Relaxed surfaces of MgAl2O4 (Fd-3m)

Miller indices refer to the conventional cell with roughly a = 8.1 Å. A slab's termination, or an adsorbate's site, needn't be the most stable one. Unless it was free, the lattice is the bulk crystal's, which may come from another functional.

A (100) slab with H added as an adsorbate (Al16HMg8O32, net moment 1 μB), relaxed in r2SCAN with the first 15 atoms held:
57
Lattice="8.0846 0 0 0 8.0846 0 0 0 22.4046" pbc="T T F"
Mg 7.791 0.302 6.595
O 1.959 0.21 6.79
O 3.805 1.829 6.814
O 6.249 4.276 6.813
O 7.863 6.129 6.789
O 0.097 2.182 6.937
Al 3.913 0.035 7.047
Al 2.027 2.086 7.048
O 1.811 3.957 7.042
Al 8.045 4.15 7.04
O 4.132 6.276 7.037
O 5.906 7.993 6.957
Al 6 6.051 7.055
Mg 5.028 3.053 7.706
Mg 1.197 6.876 7.885
Al 6.025 0.038 8.944
O 7.962 0.123 8.881
Al 8.043 2.053 8.941
O 1.856 2.161 8.887
O 0.087 3.957 8.89
Al 2.039 4.044 8.927
Al 4.044 6.049 8.938
O 5.921 6.226 8.894
O 4.123 7.991 8.889
O 6.144 1.933 9.026
O 3.947 4.136 9.031
O 2.175 5.914 9.124
Mg 3.01 1.044 9.94
Mg 7.033 5.084 9.956
O 7.978 1.89 10.835
O 6.182 0.111 10.852
O 2.141 4.124 10.887
Al 4.04 4.05 10.94
O 3.955 5.951 10.906
Al 8.069 0.005 10.999
Al 6.074 2.016 10.969
O 5.929 3.922 11.017
Al 2.055 6.024 10.986
O 0.14 6.183 11.009
O 1.901 7.981 11.021
O 4.12 2.148 11.052
Mg 0.92 3.065 12.005
Mg 5.069 7.13 12.128
Al 2.022 8.035 12.847
Al 4.143 1.987 12.871
O 5.947 2.186 12.862
Al 6.136 4.055 12.856
Al 7.997 6.046 12.857
O 1.958 6.151 12.914
O 0.192 7.888 12.905
O 4.151 3.884 12.97
O 3.805 0.219 13.093
O 7.956 4.231 13.091
O 6.183 5.877 13.073
O 2.079 1.925 13.206
H 1.755 2.165 14.086
Mg 3.078 5.067 14.101

A (100) slab with H added as an adsorbate (Al16HMg8O32, net moment 1 μB), relaxed in r2SCAN with the first 15 atoms held:
57
Lattice="8.0846 0 0 0 8.0846 0 0 0 22.4046" pbc="T T F"
Mg 7.791 0.302 6.595
O 1.959 0.21 6.79
O 3.805 1.829 6.814
O 6.249 4.276 6.813
O 7.863 6.129 6.789
O 0.097 2.182 6.937
Al 3.913 0.035 7.047
Al 2.027 2.086 7.048
O 1.811 3.957 7.042
Al 8.045 4.15 7.04
O 4.132 6.276 7.037
O 5.906 7.993 6.957
Al 6 6.051 7.055
Mg 5.028 3.053 7.706
Mg 1.197 6.876 7.885
Al 6.019 0.042 8.945
O 7.963 0.118 8.894
Al 8.037 2.061 8.942
O 1.855 2.16 8.893
O 0.087 3.959 8.883
Al 2.036 4.047 8.927
Al 4.04 6.052 8.938
O 5.92 6.227 8.893
O 4.121 7.991 8.888
O 6.147 1.933 9.024
O 3.95 4.14 9.029
O 2.172 5.912 9.124
Mg 7.034 5.079 9.94
Mg 3.013 1.039 9.953
O 7.966 1.903 10.835
O 6.186 0.105 10.852
Al 4.03 4.049 10.931
O 2.131 4.133 10.884
O 3.959 5.947 10.905
Al 8.075 0.014 10.967
Al 6.062 2.009 10.989
O 4.153 2.157 11.023
O 5.959 3.928 11.035
Al 2.057 6.035 10.993
O 0.127 6.147 11.033
O 1.892 7.947 10.996
Mg 1.042 2.943 12.004
Mg 5.108 7.09 12.129
Al 2.032 0.081 12.844
Al 4.023 1.942 12.86
O 5.871 2.208 12.902
O 4.13 3.964 12.925
Al 6.001 4.041 12.852
O 1.871 6.16 12.944
Al 8.043 6.158 12.859
O 0.171 7.959 12.861
O 3.848 0.119 13.067
O 2.203 1.89 13.092
O 6.279 5.825 13.095
O 7.994 4.112 13.202
H 0.159 3.797 14.083
Mg 3.035 5.079 14.095

A (100) slab with H added as an adsorbate (Al16HMg8O32, net moment 1 μB), relaxed in r2SCAN with the first 15 atoms held:
57
Lattice="8.0846 0 0 0 8.0846 0 0 0 22.4046" pbc="T T F"
Mg 7.791 0.302 6.595
O 1.959 0.21 6.79
O 3.805 1.829 6.814
O 6.249 4.276 6.813
O 7.863 6.129 6.789
O 0.097 2.182 6.937
Al 3.913 0.035 7.047
Al 2.027 2.086 7.048
O 1.811 3.957 7.042
Al 8.045 4.15 7.04
O 4.132 6.276 7.037
O 5.906 7.993 6.957
Al 6 6.051 7.055
Mg 5.028 3.053 7.706
Mg 1.197 6.876 7.885
Al 6.025 0.044 8.94
O 7.966 0.126 8.901
O 1.856 2.153 8.889
O 0.089 3.948 8.884
Al 2.03 4.035 8.933
Al 4.031 6.062 8.922
O 5.919 6.228 8.898
O 4.118 7.999 8.887
O 6.152 1.936 9.034
Al 8.047 2.055 8.966
O 3.95 4.146 9.012
O 2.165 5.903 9.12
Mg 7.041 5.059 9.946
Mg 2.995 1.04 9.96
O 6.169 0.124 10.852
O 7.983 1.887 10.881
O 2.144 4.1 10.886
Al 4.049 4.089 10.887
O 3.949 5.965 10.875
Al 8.072 0 11.003
Al 6.065 2.013 10.987
O 4.139 2.159 11.03
O 5.933 3.914 11.019
Al 2.024 6 10.985
O 0.112 6.19 10.981
O 1.944 7.933 11.053
Mg 5.152 7.035 12.034
Mg 1.043 2.947 12.17
Al 4.012 2.283 12.833
Al 8.027 5.998 12.844
O 5.801 2.19 12.927
O 4.133 4.069 12.892
Al 6.151 4.059 12.855
O 1.84 6.098 12.894
O 0.146 7.893 12.884
Al 1.956 8.029 12.893
O 7.942 4.169 13.045
O 2.37 1.707 13.125
O 6.221 5.865 13.092
O 3.79 7.601 13.423
Mg 3.323 5.479 14.037
H 4.178 7.955 14.234

A (100) slab with H added as an adsorbate (Al16HMg8O32, net moment 1 μB), relaxed in r2SCAN with the first 15 atoms held:
57
Lattice="8.0846 0 0 0 8.0846 0 0 0 22.4046" pbc="T T F"
Mg 7.791 0.302 6.595
O 1.959 0.21 6.79
O 3.805 1.829 6.814
O 6.249 4.276 6.813
O 7.863 6.129 6.789
O 0.097 2.182 6.937
Al 3.913 0.035 7.047
Al 2.027 2.086 7.048
O 1.811 3.957 7.042
Al 8.045 4.15 7.04
O 4.132 6.276 7.037
O 5.906 7.993 6.957
Al 6 6.051 7.055
Mg 5.028 3.053 7.706
Mg 1.197 6.876 7.885
Al 6.022 0.03 8.929
O 7.958 0.128 8.879
Al 8.054 2.06 8.939
O 1.86 2.161 8.892
O 0.085 3.958 8.887
Al 2.034 4.045 8.939
Al 4.036 6.047 8.938
O 5.919 6.219 8.897
O 4.119 7.994 8.892
O 6.146 1.939 8.993
O 3.951 4.13 9.036
O 2.173 5.907 9.124
Mg 3.004 1.047 9.966
Mg 7.035 5.072 9.966
O 6.172 0.13 10.83
O 7.953 1.912 10.836
Al 6.059 2.021 10.877
Al 4.034 4.047 10.94
O 2.142 4.126 10.905
O 3.953 5.937 10.905
Al 8.069 0.011 10.972
O 4.18 2.143 11.047
O 5.937 3.899 11.048
Al 2.043 6.039 11.001
O 0.123 6.191 11.001
O 1.889 7.957 11.002
Mg 0.951 3.04 12.094
Mg 5.043 7.133 12.086
Al 1.998 0.072 12.853
Al 3.919 1.964 12.859
O 5.957 2.118 12.918
Al 6.116 4.163 12.859
Al 8.008 6.083 12.853
O 1.894 6.186 12.927
O 0.127 7.951 12.872
O 4.22 3.859 12.978
O 3.836 0.173 13.08
O 2.135 1.893 13.064
O 7.907 4.247 13.088
O 6.186 5.947 13.056
H 6.581 1.495 13.329
Mg 3.044 5.057 14.092
